Relaxed point defects in PbZrO3 (Pbam)

Each is one defect in a periodic cell, named by the atoms that it adds and removes. Nearby atoms may have rearranged, and its site needn't be the most stable one. Unless it was free, the lattice is the bulk crystal's, which may come from another functional.

Ge in place of one O atom (GeO47Pb16Zr16, charge -2), loosely relaxed in r2SCAN:
80
Lattice="-5.9167 0 8.221 5.9167 0 8.221 0 11.8255 0" pbc="T T T"
O -0.385 9.194 1.84
O 0.396 2.621 1.851
Ge 0.002 5.906 2.107
O 0.001 11.821 2.43
Pb -1.609 4.554 3.931
Pb 1.606 7.258 3.932
Pb 1.204 1.346 4.1
O -1.268 1.763 4.106
O 1.8 3.902 4.13
O -1.793 7.923 4.129
O 1.274 10.055 4.105
Pb -1.202 10.476 4.101
O 2.996 5.866 5.8
O -2.99 5.954 5.794
O 0.001 11.822 5.818
O 0.003 5.912 5.919
O -2.967 0.019 6.054
Zr -1.525 1.482 6.15
Zr -1.489 7.407 6.15
Zr 1.528 10.338 6.148
O 2.974 11.799 6.053
Zr 4.366 1.496 6.151
Zr -4.424 4.421 6.18
Zr 1.492 4.413 6.15
Zr 4.426 7.405 6.18
Zr -4.363 10.327 6.151
O 0.139 2.857 6.434
O -2.834 3.016 6.406
O 3.025 2.958 6.393
O 2.838 8.806 6.414
O -3.029 8.857 6.394
O -0.137 8.965 6.433
Pb -4.665 1.418 8.092
Pb 1.275 1.554 8.14
Pb -1.571 4.447 8.081
Pb 1.572 7.377 8.087
Pb -1.271 10.267 8.14
Pb 4.668 10.407 8.091
O -1.117 1.067 8.208
O 4.751 1.139 8.221
O -3.928 4.733 8.218
O 1.728 4.764 8.211
O -1.726 7.057 8.211
O 3.931 7.09 8.22
O -4.744 10.688 8.22
O 1.123 10.749 8.208
Pb 4.384 4.641 8.297
Pb -4.379 7.19 8.303
O -2.461 3.071 9.857
O 2.459 8.743 9.873
O 0.333 2.715 10.064
O -0.33 9.106 10.064
Zr -1.461 1.374 10.249
O 3.272 3.204 10.168
O -3.269 8.613 10.165
Zr 1.463 10.448 10.249
Zr 4.429 1.495 10.265
Zr -4.149 4.109 10.309
Zr 1.452 4.458 10.27
O 0.002 5.912 10.288
Zr -1.448 7.365 10.272
Zr 4.156 7.714 10.307
Zr -4.424 10.325 10.265
O 2.974 0.016 10.387
O -2.969 11.802 10.387
O 0.002 -0.001 10.742
O -2.781 5.802 10.779
O 2.788 6.015 10.775
Pb 1.133 1.587 12.34
O -1.317 1.855 12.318
O 1.318 9.967 12.319
Pb -1.129 10.241 12.344
O 1.323 4.158 12.356
Pb -1.61 4.525 12.438
Pb 1.617 7.301 12.429
O -1.317 7.664 12.358
O 0.002 11.824 14.059
O 0.001 5.912 14.535
O 0.169 2.833 14.638
O -0.169 8.993 14.64

Ge in place of one O atom (GeO47Pb16Zr16), loosely relaxed in r2SCAN:
80
Lattice="-5.9167 0 8.221 5.9167 0 8.221 0 11.8255 0" pbc="T T T"
O 0.208 2.783 1.805
O -0.141 8.987 1.786
O -0.004 0.007 2.422
Ge -0.014 5.825 3.772
Pb 1.132 1.404 4.032
O 1.477 4.377 4.022
O -1.281 1.836 4.112
Pb -2.06 4.136 4.119
O -1.717 7.714 4.053
Pb 1.969 7.669 4.086
O 1.28 10.053 4.09
Pb -1.161 10.368 4.094
O -0.003 0.01 5.773
O -3.002 0.021 5.92
O 2.907 0.084 5.929
O -3.046 5.941 5.936
O 2.74 6.176 6.02
Zr 4.352 1.494 6.109
Zr 1.434 4.52 6.123
Zr -1.355 7.257 6.078
Zr -4.328 10.289 6.135
Zr -1.555 1.432 6.195
O 3.18 3.216 6.197
O -3.012 8.785 6.215
Zr 1.569 10.373 6.172
O -0.026 8.856 6.329
O -2.925 2.96 6.438
O 3.011 8.929 6.391
O 0.104 2.94 6.468
O -0.023 5.852 6.875
Pb 4.326 4.433 8.13
Pb 1.595 7.196 8.066
Pb -1.241 10.022 8.131
Pb 4.725 10.288 8.118
O -1.195 1.082 8.202
O 4.665 1.159 8.174
Pb -4.699 1.502 8.159
Pb 1.202 1.585 8.153
O 1.92 4.659 8.203
O -4.54 4.787 8.204
O 4.365 6.948 8.247
O -1.747 7.429 8.157
O -4.677 10.69 8.178
O 1.196 10.718 8.183
Pb -1.346 4.396 8.268
Pb -4.073 7.34 8.329
O 0.082 2.923 9.783
O -0.077 5.82 9.978
O 2.865 8.868 10.012
O -0.134 8.997 9.995
O -2.789 3.013 10.063
O 3.055 3.013 10.145
O -3.041 8.851 10.1
Zr -1.496 1.403 10.247
Zr 4.377 1.457 10.229
Zr -4.286 4.29 10.156
Zr 1.483 4.444 10.244
O -3.046 6.036 10.234
Zr -1.376 7.356 10.246
Zr 4.319 7.542 10.191
Zr -4.373 10.374 10.232
Zr 1.521 10.398 10.213
O 2.977 11.818 10.433
O -2.996 0.057 10.467
O 2.838 5.996 10.558
O 0.031 0.032 10.689
O -1.237 1.926 12.287
O 0.978 4.249 12.291
O -1.208 7.477 12.308
O 1.303 9.964 12.289
Pb -1.102 10.283 12.332
Pb 1.187 1.414 12.434
Pb -1.406 4.405 12.413
Pb 1.776 7.433 12.4
O -0.047 11.78 13.961
O -0.307 5.611 14.332
Zr 1.433 4.405 14.406
Zr -1.406 7.363 14.396
O 0.187 2.735 14.6
O -0.081 8.926 14.615

Ge in place of one O atom (GeO47Pb16Zr16, charge +2), loosely relaxed in r2SCAN:
80
Lattice="-5.9167 0 8.221 5.9167 0 8.221 0 11.8255 0" pbc="T T T"
O 0.145 2.762 1.801
O -0.109 8.952 1.793
Zr 1.361 4.432 2.041
Zr -1.423 7.404 2.034
O -0.092 5.852 2.178
Ge 0.04 0.287 3.798
O -1.42 1.592 4.025
O 1.51 4.167 4.109
Pb -1.77 4.581 4.131
O -1.661 7.709 4.112
O 1.531 10.043 4.08
Pb 2.107 1.829 4.154
Pb 1.752 7.298 4.163
Pb -1.825 10.101 4.265
O -0.13 11.689 5.633
O -3 5.912 5.745
O 2.928 5.911 5.785
O -0.074 5.856 5.989
O -2.988 0.005 6.133
O 2.964 0.014 6.063
Zr 1.548 10.321 6.12
Zr -1.545 1.509 6.18
Zr 1.395 4.449 6.197
Zr -1.438 7.362 6.212
O -2.765 3.098 6.345
Zr -4.453 10.379 6.26
O 0.209 2.764 6.369
O 2.767 8.722 6.403
O -3.138 8.752 6.441
O -0.169 8.942 6.367
O 3.142 3.093 6.481
Pb 4.176 4.523 8.133
O -1.16 1.092 8.175
O 4.789 1.064 8.229
Pb 1.272 1.52 8.163
O -4.149 4.75 8.21
O 1.737 4.879 8.217
O -1.791 6.971 8.225
O 4.108 7.055 8.212
Pb -4.212 7.381 8.193
Pb 1.72 7.473 8.233
Pb -1.223 10.316 8.196
O 1.141 10.68 8.161
Pb -4.611 1.536 8.25
Pb -1.76 4.406 8.267
Pb 4.629 10.318 8.269
O -4.818 10.797 8.305
O 0.176 2.839 9.915
O 3.058 3.134 9.937
O -3.084 8.757 9.921
O -0.146 8.955 10.05
Zr 4.239 1.616 10.145
O -2.802 3.061 10.102
O 2.824 8.78 10.061
O 2.961 0.004 10.237
Zr -1.436 1.464 10.241
Zr 1.506 10.381 10.229
Zr 1.38 4.468 10.269
Zr -1.439 7.395 10.278
Zr -4.305 10.248 10.285
O -2.965 0.036 10.391
O -0.094 5.863 10.472
O -3.023 5.924 10.643
O -0.018 11.773 10.586
O 2.911 5.931 10.685
O -1.046 1.808 12.316
O 1.55 4.053 12.311
Pb -1.738 4.569 12.277
Pb 1.732 7.334 12.311
O -1.672 7.734 12.323
O 1.451 10.067 12.343
Pb -1.157 10.4 12.322
Pb 1.245 1.473 12.395
O -0.02 11.785 14.029
O -0.06 5.874 14.25
Zr -1.463 1.484 14.404
Zr 1.406 4.433 14.36
Zr -1.439 7.411 14.37
O -0.171 8.985 14.647
O 0.224 2.782 14.653

Ge in place of one O atom (GeO47Pb16Zr16, charge +4), loosely relaxed in r2SCAN:
80
Lattice="-5.9167 0 8.221 5.9167 0 8.221 0 11.8255 0" pbc="T T T"
O 0.159 2.782 1.809
O -0.166 9.049 1.81
Zr 1.402 4.417 2.035
Zr -1.401 7.405 2.034
O 0.007 5.918 2.213
Ge 0 11.822 3.858
O -1.391 1.564 4.055
O 1.689 4.08 4.093
Pb -1.801 4.57 4.112
Pb 1.799 7.253 4.1
O -1.688 7.745 4.092
O 1.394 10.263 4.056
Pb 2.035 1.823 4.321
Pb -2.038 10.003 4.315
O -0.004 11.822 5.677
O 2.985 5.873 5.787
O -2.992 5.958 5.791
O -0.006 5.907 5.86
O -3.011 0.036 6.034
O 2.997 11.807 6.041
Zr -1.559 1.525 6.162
Zr 1.39 4.46 6.179
Zr -1.389 7.369 6.177
Zr 1.561 10.302 6.162
Zr 4.499 1.443 6.267
O 3.029 2.936 6.306
O -3.019 8.898 6.306
Zr -4.5 10.38 6.268
O 0.147 2.841 6.372
O -2.79 3.111 6.388
O 2.802 8.727 6.396
O -0.137 8.978 6.375
Pb 1.256 1.541 8.147
Pb 4.17 4.555 8.118
Pb -4.171 7.267 8.112
Pb -1.255 10.287 8.146
O -1.147 1.076 8.163
O -4.153 4.798 8.209
O 1.768 4.805 8.188
O -1.766 7.025 8.187
O 4.15 7.025 8.209
Pb 1.75 7.446 8.247
O 1.145 10.748 8.163
O 4.804 1.02 8.277
Pb -4.559 1.562 8.295
Pb -1.75 4.38 8.251
Pb 4.556 10.261 8.295
O -4.802 10.807 8.277
O 0.147 2.826 10.011
O -2.847 3.002 9.972
O 3.097 3.136 9.968
O -3.108 8.68 9.976
O 2.84 8.817 9.976
O -0.162 9.014 10.022
Zr -1.488 1.452 10.208
Zr 4.287 1.629 10.201
Zr -4.29 10.196 10.199
Zr 1.49 10.375 10.206
O 2.954 0.035 10.333
Zr 1.396 4.432 10.258
Zr -1.396 7.393 10.257
O -2.942 11.778 10.334
O 0.005 5.919 10.436
O -2.946 5.88 10.64
O 2.952 5.941 10.639
O 0.004 0.005 10.724
Pb 1.332 1.321 12.309
O -1.594 1.757 12.318
O 1.617 4.133 12.308
Pb -1.685 4.583 12.309
Pb 1.686 7.24 12.3
O -1.619 7.694 12.308
O 1.592 10.07 12.318
Pb -1.327 10.498 12.286
O -0.002 11.822 13.879
O -0.005 5.908 14.246
Zr 1.411 4.405 14.348
Zr -1.412 7.421 14.347
O 0.162 2.811 14.632
O -0.151 9.003 14.641

Ge in place of one O atom (GeO47Pb16Zr16, charge -1, atomic moments summing to 0.6 μB), loosely relaxed in r2SCAN:
80
Lattice="-5.9167 0 8.221 5.9167 0 8.221 0 11.8255 0" pbc="T T T"
O 0.413 2.608 1.855
O -0.401 9.203 1.853
Zr -1.47 1.487 2.048
Zr 1.474 10.335 2.05
Ge -0.007 5.905 2.098
O 0 11.822 2.468
Pb -1.71 4.515 3.901
Pb 1.676 7.296 3.888
Pb 1.205 1.357 4.115
O -1.282 1.812 4.11
O 1.754 3.943 4.131
O -1.766 7.892 4.136
O 1.288 10.013 4.11
Pb -1.201 10.472 4.117
O 0.007 0.002 5.786
O -2.979 5.933 5.813
O 2.996 5.877 5.822
O 0.002 5.915 6.002
Zr 4.37 1.486 6.143
Zr 1.475 4.422 6.146
Zr -1.47 7.399 6.144
Zr -4.37 10.34 6.144
O -2.94 11.82 6.058
O 2.957 11.811 6.054
Zr -1.515 1.479 6.154
Zr -4.439 4.419 6.202
Zr 4.439 7.404 6.201
Zr 1.521 10.341 6.152
O 0.154 2.855 6.448
O -2.813 3.025 6.416
O 3.086 3.019 6.385
O -3.114 8.776 6.41
O 2.819 8.795 6.43
O -0.16 8.974 6.439
Pb -4.666 1.43 8.087
Pb -1.597 4.438 8.057
Pb 1.605 7.387 8.064
Pb 4.663 10.393 8.088
O -1.1 1.052 8.203
O 4.748 1.155 8.223
Pb 1.276 1.546 8.158
O -3.992 4.748 8.227
O 1.798 4.746 8.221
O -1.797 7.076 8.221
O 4.003 7.078 8.231
Pb -1.268 10.278 8.163
O -4.744 10.671 8.224
O 1.106 10.765 8.201
Pb 4.286 4.544 8.295
Pb -4.256 7.296 8.28
O -2.484 3.044 9.798
O 2.484 8.771 9.812
O 0.328 2.72 10.076
O -0.326 9.101 10.075
Zr -1.467 1.371 10.249
O 3.29 3.222 10.169
O -3.289 8.597 10.165
Zr 1.47 10.45 10.248
Zr -4.128 4.104 10.311
Zr 1.428 4.466 10.276
O -0.001 5.908 10.283
Zr -1.424 7.356 10.282
Zr 4.134 7.719 10.316
O 2.98 0.023 10.391
O -2.973 11.793 10.388
O 0.003 11.823 10.725
O -2.761 5.791 10.778
O 2.764 6.03 10.774
Pb 1.142 1.587 12.322
O -1.329 1.842 12.314
O 1.336 9.976 12.316
Pb -1.135 10.238 12.328
O 1.422 4.125 12.354
O -1.388 7.689 12.356
Pb -1.615 4.532 12.49
Pb 1.614 7.297 12.485
O 0.004 11.823 14.077
O 0.009 5.917 14.388
O 0.168 2.834 14.615
O -0.17 8.994 14.621

Ge in place of one O atom (GeO47Pb16Zr16, charge +1, atomic moments summing to 0.7 μB), loosely relaxed in r2SCAN:
80
Lattice="-5.9167 0 8.221 5.9167 0 8.221 0 11.8255 0" pbc="T T T"
O 0.307 2.69 1.906
O -0.048 8.918 1.894
Zr 1.403 4.474 2.042
Ge -1.221 10.523 2.116
O -0.1 5.854 2.2
O -1.246 1.696 4.075
O 1.638 4.048 4.097
Pb -1.769 4.562 4.129
Pb 1.786 7.391 4.1
O -1.673 7.726 4.132
O 1.535 10.13 4.075
Pb 1.174 1.642 4.192
Pb -1.496 10.262 4.798
O -2.978 5.921 5.831
O 2.894 5.97 5.778
O -2.982 0.069 6.039
O -0.052 5.85 5.952
O -0.013 11.787 5.99
Zr 1.539 10.389 6.08
O 2.941 0.086 6.182
Zr -1.515 1.524 6.168
Zr 1.432 4.46 6.174
Zr -1.426 7.337 6.188
Zr -4.403 10.376 6.227
O 0.252 2.774 6.261
O 3.178 3.167 6.345
O -2.763 3.109 6.408
O 2.881 8.819 6.424
O -0.061 8.916 6.371
O -3.061 8.792 6.451
Pb 4.482 10.485 7.595
Pb 4.219 4.518 8.135
Pb 1.685 7.466 8.119
O 4.742 1.233 8.233
O -1.165 1.27 8.218
Pb 1.273 1.434 8.241
Pb -4.654 1.493 8.161
Pb -1.76 4.385 8.218
O -4.139 4.753 8.231
O 1.765 4.787 8.216
O -1.752 7.002 8.23
O 4.115 7.045 8.222
Pb -4.178 7.453 8.157
O -4.661 10.707 8.234
O 1.328 10.589 8.262
Pb -1.064 10.386 8.375
O 3.195 3.214 10.027
O -3.068 8.748 9.971
O 0.288 2.753 10.143
O -2.705 3.17 10.084
O 2.494 8.393 10.108
O -0.175 9.013 10.147
Zr 4.353 1.667 10.232
Zr -4.256 10.306 10.248
O -3.015 0.09 10.325
Zr -1.532 1.5 10.265
Zr 1.434 4.467 10.278
Zr -1.411 7.371 10.272
Zr 4.42 7.407 10.281
Zr 1.747 10.342 10.286
O 2.731 0.381 10.407
O -0.023 5.886 10.446
O -0.028 11.746 10.511
O 2.973 5.862 10.745
O -3.023 5.953 10.663
Pb 1.235 1.493 12.161
Pb 1.743 7.409 12.249
Pb -1.063 10.33 12.156
O -1.344 1.787 12.316
O 1.624 4.049 12.335
Pb -1.81 4.446 12.275
O -1.655 7.732 12.319
O 1.451 10.089 12.324
O -0.066 11.753 14.132
O -0.086 5.818 14.305
Zr -1.49 1.567 14.351
Zr 1.425 4.435 14.358
Zr -1.414 7.371 14.355
O -0.034 8.873 14.55
O 0.197 2.817 14.637

Ge in place of one O atom (GeO47Pb16Zr16, charge +3, atomic moments summing to 0.7 μB), relaxed in r2SCAN:
80
Lattice="-5.9167 0 8.221 5.9167 0 8.221 0 11.8255 0" pbc="T T T"
O 0.149 2.791 1.819
O -0.152 9.035 1.817
Zr 1.396 4.43 2.03
Zr -1.392 7.389 2.031
O 0 5.91 2.201
Ge -0.002 -0.001 3.832
O -1.427 1.59 4.054
Pb 2.041 1.799 4.136
O 1.63 4.136 4.099
Pb -1.783 4.575 4.143
Pb 1.785 7.253 4.137
O -1.617 7.687 4.099
Pb -2.046 10.017 4.112
O 1.428 10.231 4.055
O -0.006 11.82 5.675
O -2.977 5.927 5.768
O 2.976 5.901 5.767
O -0.001 5.911 5.925
O -2.985 0 6.086
O 2.966 0.02 6.087
Zr -1.563 1.512 6.142
Zr 1.563 10.312 6.141
Zr 1.403 4.443 6.176
Zr -1.402 7.386 6.174
Zr 4.458 1.448 6.259
Zr -4.456 10.376 6.256
O 0.151 2.841 6.387
O 3.103 3.038 6.404
O -2.776 3.112 6.363
O 2.781 8.718 6.363
O -3.097 8.793 6.405
O -0.14 8.976 6.398
Pb 1.257 1.535 8.116
Pb 4.173 4.507 8.12
Pb -4.169 7.318 8.119
Pb -1.259 10.29 8.114
O -1.15 1.095 8.156
Pb -1.74 4.387 8.233
O -4.131 4.761 8.21
O 1.77 4.858 8.194
O -1.768 6.974 8.195
O 4.128 7.065 8.211
Pb 1.739 7.436 8.232
O 1.15 10.731 8.157
O 4.817 1.031 8.285
Pb -4.594 1.541 8.273
Pb 4.597 10.278 8.271
O -4.82 10.793 8.284
O 3.073 3.106 9.924
O -3.077 8.718 9.932
O 0.154 2.84 9.991
O -0.165 8.997 9.999
O -2.831 3.022 10.081
O 2.83 8.805 10.101
Zr -1.47 1.442 10.192
Zr 4.273 1.616 10.215
Zr -4.275 10.21 10.215
Zr 1.467 10.387 10.188
O -3 0.034 10.323
Zr 1.404 4.438 10.254
Zr -1.404 7.385 10.253
O 3 11.789 10.326
O 0.01 5.922 10.435
O 0.002 0.005 10.637
O -2.954 5.902 10.649
O 2.959 5.922 10.652
Pb 1.158 1.439 12.349
O -1.381 1.766 12.331
O 1.596 4.104 12.306
Pb -1.707 4.557 12.291
Pb 1.702 7.263 12.28
O -1.595 7.723 12.306
O 1.373 10.064 12.332
Pb -1.154 10.378 12.334
O -0.004 11.824 13.996
O -0.004 5.909 14.261
Zr 1.416 4.414 14.357
Zr -1.415 7.411 14.357
O 0.185 2.805 14.628
O -0.18 9.015 14.634
